Relaxed point defects in CoAsS (P213)

Each is one defect in a periodic cell, named by the atoms that it adds and removes. Nearby atoms may have rearranged, and its site needn't be the most stable one. Unless it was free, the lattice is the bulk crystal's, which may come from another functional.

One As vacancy (As31Co32S32, net moment 1 μB), relaxed in r2SCAN:
95
Lattice="11.1212 0 0 0 11.1212 0 11.1212 11.1212 11.1212" pbc="T T T"
Co 0.047 0.047 0.047
Co 0.038 5.607 0.032
Co 5.602 5.598 0.035
Co 5.607 11.153 0.038
S 4.9 2.117 0.657
S 10.514 2.13 0.673
As 3.462 4.9 0.653
As 9.016 4.891 0.667
S 4.911 7.686 0.651
S 10.471 7.695 0.653
As 3.464 10.445 0.675
As 9.018 10.454 0.672
S 6.208 4.892 2.127
S 11.778 4.9 2.117
As 2.108 7.666 2.104
As 7.673 7.665 2.113
S 6.227 10.46 2.129
S 11.794 10.514 2.13
As 7.666 13.225 2.108
Co 5.503 2.799 2.734
Co 5.523 8.368 2.744
Co 11.087 8.388 2.742
Co 11.011 2.851 2.783
Co 8.307 5.515 2.82
Co 13.855 5.503 2.799
Co 8.308 11.079 2.819
Co 13.904 11.011 2.851
S 3.321 3.321 3.321
As 4.875 6.196 3.446
As 10.46 6.23 3.443
S 3.456 8.965 3.434
S 8.996 8.99 3.434
As 4.9 11.775 3.462
As 10.445 11.796 3.464
S 8.965 14.555 3.456
S 7.684 6.211 4.906
S 13.248 6.208 4.892
As 6.23 9.005 4.893
As 11.788 9.016 4.891
S 7.686 11.773 4.911
S 13.238 11.778 4.9
As 6.196 14.567 4.875
As 11.775 14.583 4.9
Co 8.379 8.303 5.524
Co 13.941 8.307 5.515
Co 8.368 13.865 5.523
Co 13.92 13.855 5.503
Co 5.594 5.594 5.594
Co 11.156 5.602 5.598
Co 11.153 11.16 5.607
Co 16.72 11.156 5.602
S 10.469 7.691 6.213
S 16.027 7.684 6.211
As 9.008 10.452 6.234
As 14.564 10.46 6.23
S 10.46 13.25 6.227
S 16.014 13.248 6.208
As 9.005 16.014 6.23
As 14.567 15.996 6.196
As 7.672 7.672 7.672
As 13.234 7.673 7.665
S 11.775 10.471 7.695
S 17.335 10.469 7.691
As 13.225 13.229 7.666
As 18.786 13.234 7.673
S 11.773 16.032 7.686
S 17.333 16.027 7.684
Co 11.085 8.382 8.303
Co 16.645 8.379 8.303
Co 11.079 13.94 8.308
Co 16.636 13.941 8.307
Co 13.863 11.087 8.388
Co 19.424 11.085 8.382
Co 13.865 16.644 8.368
Co 19.424 16.645 8.379
S 8.996 8.996 8.996
S 14.555 8.996 8.99
As 10.454 11.793 9.018
As 16.012 11.788 9.016
S 14.555 14.577 8.965
S 20.112 14.555 8.996
As 10.452 17.355 9.008
As 16.014 17.351 9.005
As 11.796 14.585 10.445
S 13.251 11.794 10.514
S 18.816 11.775 10.471
As 17.351 14.564 10.46
S 13.25 17.348 10.46
S 18.813 17.335 10.469
As 11.793 20.139 10.454
As 17.355 20.129 10.452
Co 13.972 13.904 11.011
Co 19.509 13.863 11.087
Co 13.94 19.429 11.079
Co 19.503 19.424 11.085
